Relaxed structures from a DFT study of ZrCl4 adsorbed on fluorinated monoclinic HfO2(001), with 7.6 bridging F per nm²

They can include metastable forms and reference structures, such as a clean host or a free molecule. Learned potentials proposed many of the starting structures, and made any amorphous part.

A slab (Cl4F16Hf32O56Zr), relaxed in r2SCAN+rVV10 with the first 28 atoms held:
109
Lattice="10.179 0 0 0 10.3684 0 0 0 31" pbc="T T F"
F 4.031 1.17 5
F 9.121 1.17 5
F 4.032 6.354 5
F 9.121 6.354 5
O 4.256 3.743 5.235
O 9.346 3.743 5.235
O 4.256 8.927 5.235
O 9.346 8.927 5.235
F 1.398 0.967 5.609
F 6.487 0.967 5.609
F 1.398 6.151 5.609
F 6.488 6.151 5.609
Hf 3.034 4.912 6.149
Hf 8.123 4.912 6.149
Hf 3.034 10.096 6.149
Hf 8.123 10.096 6.149
Hf 0.001 2.387 6.374
Hf 5.09 2.387 6.374
Hf 0.001 7.572 6.374
Hf 5.09 7.572 6.374
O 1.676 3.53 6.748
O 6.765 3.53 6.748
O 1.676 8.714 6.748
O 6.765 8.714 6.748
O 3.606 1.24 7.465
O 8.695 1.24 7.466
O 3.606 6.424 7.466
O 8.695 6.424 7.465
O 4.036 3.889 7.779
O 9.128 3.889 7.773
O 4.038 9.072 7.764
O 9.128 9.072 7.765
O 0.853 1.6 8.262
O 5.942 1.601 8.26
O 0.854 6.781 8.264
O 5.938 6.784 8.271
Hf 2.456 2.778 8.67
Hf 7.547 2.779 8.668
Hf 2.461 7.957 8.661
Hf 7.551 7.957 8.661
Hf 4.707 0.227 9.104
Hf 9.791 0.227 9.108
Hf 4.715 5.406 9.124
Hf 9.806 5.406 9.116
O 1.264 9.399 9.444
O 6.357 9.403 9.439
O 1.283 4.226 9.459
O 6.37 4.227 9.452
O 3.137 1.325 10.053
O 8.227 1.328 10.052
O 3.138 6.511 10.069
O 8.233 6.505 10.056
O 3.61 9.032 10.325
O 8.697 9.027 10.331
O 8.718 3.849 10.354
O 3.62 3.85 10.374
O 0.393 0.953 10.941
O 5.483 0.951 10.938
O 0.399 6.127 10.961
O 5.478 6.12 10.973
Hf 2.06 4.948 11.317
Hf 7.158 4.945 11.314
Hf 2.05 10.142 11.267
Hf 7.137 10.128 11.275
Hf 4.311 2.396 11.742
Hf 9.394 2.409 11.735
Hf 4.274 7.582 11.72
Hf 9.346 7.559 11.723
O 0.875 3.521 12.108
O 5.955 3.522 12.1
O 0.799 8.752 12.117
O 5.888 8.752 12.107
O 2.721 1.285 12.636
O 7.821 1.283 12.629
O 7.777 6.482 12.64
O 2.688 6.481 12.685
O 3.138 9.13 12.889
O 8.235 9.121 12.901
O 3.197 3.949 13.002
O 8.286 3.951 12.957
O 0.004 1.616 13.641
O 5.091 1.612 13.636
O 4.997 6.881 13.646
O 10.102 6.859 13.633
Hf 1.607 7.973 13.929
Hf 1.672 2.739 14.01
Hf 6.8 2.734 13.994
Hf 6.73 7.964 13.996
Hf 3.73 0.247 14.25
Hf 8.816 0.237 14.248
Hf 3.79 5.452 14.332
Hf 8.786 5.471 14.395
F 5.375 4.137 14.638
F 0.279 4.126 14.692
F 0.309 9.408 14.755
F 5.377 9.408 14.776
O 7.367 6.542 15.135
O 2.528 1.418 15.188
O 7.59 1.376 15.175
O 2.252 6.5 15.201
F 2.755 9.067 15.331
F 7.79 3.936 15.411
F 7.87 9.107 15.364
F 2.633 4.034 15.498
Cl 4.571 5.873 16.8
Cl 9.79 6.109 16.777
Zr 2.066 5.851 17.169
Cl 1.915 3.93 18.502
Cl 2.141 7.672 18.604

A slab (Cl4F16Hf32O56Zr), relaxed in r2SCAN+rVV10 with the first 28 atoms held:
109
Lattice="10.179 0 0 0 10.3684 0 0 0 31" pbc="T T F"
F 4.031 1.17 5
F 9.121 1.17 5
F 4.032 6.354 5
F 9.121 6.354 5
O 4.256 3.743 5.235
O 9.346 3.743 5.235
O 4.256 8.927 5.235
O 9.346 8.927 5.235
F 1.398 0.967 5.609
F 6.487 0.967 5.609
F 1.398 6.151 5.609
F 6.488 6.151 5.609
Hf 3.034 4.912 6.149
Hf 8.123 4.912 6.149
Hf 3.034 10.096 6.149
Hf 8.123 10.096 6.149
Hf 0.001 2.387 6.374
Hf 5.09 2.387 6.374
Hf 0.001 7.572 6.374
Hf 5.09 7.572 6.374
O 1.676 3.53 6.748
O 6.765 3.53 6.748
O 1.676 8.714 6.748
O 6.765 8.714 6.748
O 3.606 1.24 7.465
O 8.695 1.24 7.466
O 3.606 6.424 7.466
O 8.695 6.424 7.465
O 4.038 3.888 7.764
O 9.128 3.888 7.765
O 4.036 9.073 7.779
O 9.128 9.073 7.773
O 0.854 1.596 8.264
O 5.938 1.6 8.271
O 0.852 6.784 8.263
O 5.942 6.785 8.26
Hf 2.461 2.774 8.661
Hf 7.551 2.774 8.661
Hf 2.456 7.962 8.671
Hf 7.547 7.963 8.668
Hf 4.715 0.222 9.124
Hf 9.806 0.222 9.116
Hf 4.707 5.412 9.104
Hf 9.791 5.412 9.108
O 1.263 4.215 9.445
O 6.357 4.218 9.44
O 1.283 9.409 9.46
O 6.37 9.411 9.453
O 3.138 1.327 10.069
O 8.233 1.322 10.056
O 3.137 6.51 10.054
O 8.227 6.512 10.052
O 3.61 3.848 10.326
O 8.697 3.843 10.331
O 3.621 9.034 10.375
O 8.718 9.033 10.354
O 0.392 6.136 10.942
O 5.484 6.136 10.938
O 0.4 0.943 10.961
O 5.478 0.936 10.973
Hf 7.138 4.944 11.275
Hf 2.05 4.957 11.267
Hf 2.061 10.133 11.317
Hf 7.158 10.129 11.314
Hf 4.274 2.398 11.72
Hf 9.347 2.375 11.724
Hf 4.312 7.58 11.743
Hf 9.394 7.593 11.735
O 0.8 3.567 12.118
O 5.888 3.569 12.108
O 0.876 8.705 12.11
O 5.955 8.707 12.101
O 7.777 1.297 12.64
O 2.721 6.469 12.638
O 7.822 6.467 12.629
O 2.689 1.296 12.684
O 3.138 3.945 12.89
O 8.235 3.937 12.901
O 3.198 9.133 13.004
O 8.286 9.135 12.958
O 4.997 1.696 13.646
O 10.102 1.675 13.632
O 0.004 6.8 13.642
O 5.092 6.795 13.636
Hf 1.608 2.787 13.929
Hf 6.73 2.78 13.997
Hf 1.672 7.922 14.011
Hf 6.801 7.917 13.995
Hf 8.817 5.421 14.248
Hf 3.793 0.267 14.333
Hf 3.73 5.43 14.25
Hf 8.786 0.287 14.396
F 5.374 9.318 14.641
F 0.281 9.312 14.695
F 0.31 4.223 14.755
F 5.377 4.223 14.778
O 7.365 1.357 15.135
O 2.252 1.311 15.2
O 2.53 6.602 15.189
O 7.589 6.558 15.175
F 2.755 3.881 15.332
F 7.871 3.922 15.365
F 7.791 9.119 15.412
F 2.636 9.218 15.5
Cl 4.568 0.686 16.803
Cl 9.788 0.941 16.772
Zr 2.061 0.642 17.162
Cl 1.883 9.075 18.471
Cl 2.141 2.438 18.629

A slab (Cl4F16Hf32O56Zr), relaxed in r2SCAN+rVV10 with the first 28 atoms held:
109
Lattice="10.179 0 0 0 10.3684 0 0 0 31" pbc="T T F"
F 4.031 1.17 5
F 9.121 1.17 5
F 4.032 6.354 5
F 9.121 6.354 5
O 4.256 3.743 5.235
O 9.346 3.743 5.235
O 4.256 8.927 5.235
O 9.346 8.927 5.235
F 1.398 0.967 5.609
F 6.487 0.967 5.609
F 1.398 6.151 5.609
F 6.488 6.151 5.609
Hf 3.034 4.912 6.149
Hf 8.123 4.912 6.149
Hf 3.034 10.096 6.149
Hf 8.123 10.096 6.149
Hf 0.001 2.387 6.374
Hf 5.09 2.387 6.374
Hf 0.001 7.572 6.374
Hf 5.09 7.572 6.374
O 1.676 3.53 6.748
O 6.765 3.53 6.748
O 1.676 8.714 6.748
O 6.765 8.714 6.748
O 3.606 1.24 7.465
O 8.695 1.24 7.466
O 3.606 6.424 7.466
O 8.695 6.424 7.465
O 4.039 3.889 7.773
O 9.125 3.889 7.779
O 4.039 9.072 7.765
O 9.127 9.072 7.764
O 0.853 1.601 8.26
O 5.942 1.6 8.262
O 0.849 6.784 8.271
O 5.943 6.78 8.264
Hf 2.457 2.779 8.668
Hf 7.545 2.777 8.671
Hf 2.462 7.957 8.661
Hf 7.551 7.957 8.661
Hf 4.702 0.227 9.108
Hf 9.796 0.227 9.104
Hf 4.717 5.406 9.116
Hf 9.805 5.406 9.124
O 1.267 9.403 9.44
O 6.353 9.399 9.445
O 1.281 4.227 9.453
O 6.372 4.225 9.46
O 3.138 1.328 10.052
O 8.226 1.325 10.054
O 3.144 6.505 10.056
O 8.227 6.511 10.069
O 3.608 9.027 10.331
O 8.699 9.032 10.326
O 3.628 3.849 10.355
O 8.71 3.85 10.375
O 0.394 0.951 10.938
O 5.482 0.952 10.942
O 0.389 6.12 10.974
O 5.489 6.126 10.961
Hf 2.068 4.945 11.314
Hf 7.15 4.948 11.317
Hf 2.048 10.128 11.275
Hf 7.14 10.141 11.268
Hf 4.304 2.409 11.735
Hf 9.401 2.395 11.743
Hf 4.257 7.559 11.724
Hf 9.364 7.582 11.72
O 0.866 3.522 12.101
O 5.965 3.52 12.11
O 0.799 8.753 12.108
O 5.889 8.751 12.118
O 2.733 1.282 12.629
O 7.811 1.285 12.638
O 2.688 6.481 12.64
O 7.779 6.48 12.684
O 3.145 9.121 12.901
O 8.228 9.129 12.89
O 8.287 3.948 13.004
O 3.197 3.95 12.958
O 0.002 1.611 13.636
O 5.093 1.616 13.642
O 5.012 6.859 13.632
O 10.087 6.881 13.646
Hf 6.697 7.971 13.93
Hf 1.711 2.732 13.995
Hf 6.762 2.738 14.011
Hf 1.641 7.964 13.997
Hf 3.728 0.236 14.248
Hf 8.82 0.245 14.25
Hf 8.882 5.451 14.333
Hf 3.696 5.471 14.396
F 0.285 4.134 14.641
F 5.371 4.128 14.696
F 0.288 9.407 14.778
F 5.4 9.408 14.755
O 2.275 6.54 15.135
O 2.499 1.373 15.175
O 7.619 1.417 15.189
O 7.341 6.494 15.199
F 7.845 9.064 15.332
F 2.703 3.934 15.412
F 2.782 9.105 15.365
F 7.725 4.033 15.5
Cl 9.656 5.867 16.804
Cl 4.698 6.128 16.771
Zr 7.149 5.821 17.161
Cl 6.963 3.882 18.463
Cl 7.231 7.61 18.635

A slab (Cl4F16Hf32O56Zr), relaxed in r2SCAN+rVV10 with the first 28 atoms held:
109
Lattice="10.179 0 0 0 10.3684 0 0 0 31" pbc="T T F"
F 4.031 1.17 5
F 9.121 1.17 5
F 4.032 6.354 5
F 9.121 6.354 5
O 4.256 3.743 5.235
O 9.346 3.743 5.235
O 4.256 8.927 5.235
O 9.346 8.927 5.235
F 1.398 0.967 5.609
F 6.487 0.967 5.609
F 1.398 6.151 5.609
F 6.488 6.151 5.609
Hf 3.034 4.912 6.149
Hf 8.123 4.912 6.149
Hf 3.034 10.096 6.149
Hf 8.123 10.096 6.149
Hf 0.001 2.387 6.374
Hf 5.09 2.387 6.374
Hf 0.001 7.572 6.374
Hf 5.09 7.572 6.374
O 1.676 3.53 6.748
O 6.765 3.53 6.748
O 1.676 8.714 6.748
O 6.765 8.714 6.748
O 3.606 1.24 7.465
O 8.695 1.24 7.466
O 3.606 6.424 7.466
O 8.695 6.424 7.465
O 4.036 3.889 7.779
O 9.128 3.889 7.773
O 4.038 9.072 7.764
O 9.128 9.072 7.765
O 0.853 1.6 8.262
O 5.942 1.601 8.26
O 0.854 6.781 8.264
O 5.939 6.784 8.271
Hf 2.456 2.778 8.67
Hf 7.547 2.779 8.668
Hf 2.461 7.958 8.661
Hf 7.551 7.958 8.661
Hf 4.707 0.227 9.104
Hf 9.791 0.227 9.108
Hf 4.715 5.406 9.124
Hf 9.806 5.406 9.116
O 1.264 9.399 9.445
O 6.357 9.403 9.44
O 1.283 4.225 9.46
O 6.37 4.227 9.453
O 3.137 1.325 10.054
O 8.227 1.328 10.052
O 3.138 6.512 10.069
O 8.234 6.506 10.056
O 3.61 9.033 10.326
O 8.697 9.027 10.331
O 8.718 3.849 10.355
O 3.621 3.85 10.375
O 0.393 0.953 10.941
O 5.484 0.952 10.938
O 0.4 6.127 10.961
O 5.479 6.121 10.973
Hf 2.061 4.949 11.317
Hf 7.158 4.945 11.314
Hf 2.051 10.142 11.267
Hf 7.138 10.129 11.275
Hf 4.312 2.396 11.743
Hf 9.394 2.409 11.735
Hf 4.275 7.582 11.72
Hf 9.347 7.559 11.724
O 0.876 3.521 12.11
O 5.955 3.523 12.102
O 0.8 8.752 12.118
O 5.888 8.753 12.108
O 2.721 1.285 12.638
O 7.822 1.282 12.629
O 7.778 6.482 12.64
O 2.69 6.481 12.684
O 3.139 9.129 12.89
O 8.235 9.121 12.901
O 3.198 3.948 13.004
O 8.287 3.95 12.958
O 0.004 1.616 13.642
O 5.093 1.611 13.636
O 4.998 6.881 13.646
O 10.102 6.859 13.633
Hf 1.608 7.971 13.93
Hf 1.673 2.738 14.011
Hf 6.801 2.733 13.995
Hf 6.731 7.965 13.997
Hf 8.817 0.237 14.248
Hf 3.731 0.246 14.25
Hf 3.794 5.451 14.333
Hf 8.786 5.472 14.396
F 5.374 4.133 14.641
F 0.281 4.127 14.695
F 0.31 9.408 14.755
F 5.377 9.407 14.779
O 7.366 6.542 15.135
O 2.531 1.418 15.189
O 7.59 1.374 15.175
O 2.254 6.496 15.2
F 2.755 9.066 15.332
F 7.791 3.935 15.412
F 7.871 9.106 15.365
F 2.635 4.035 15.501
Cl 4.569 5.869 16.803
Cl 9.788 6.125 16.771
Zr 2.061 5.821 17.16
Cl 1.883 3.882 18.464
Cl 2.142 7.611 18.634
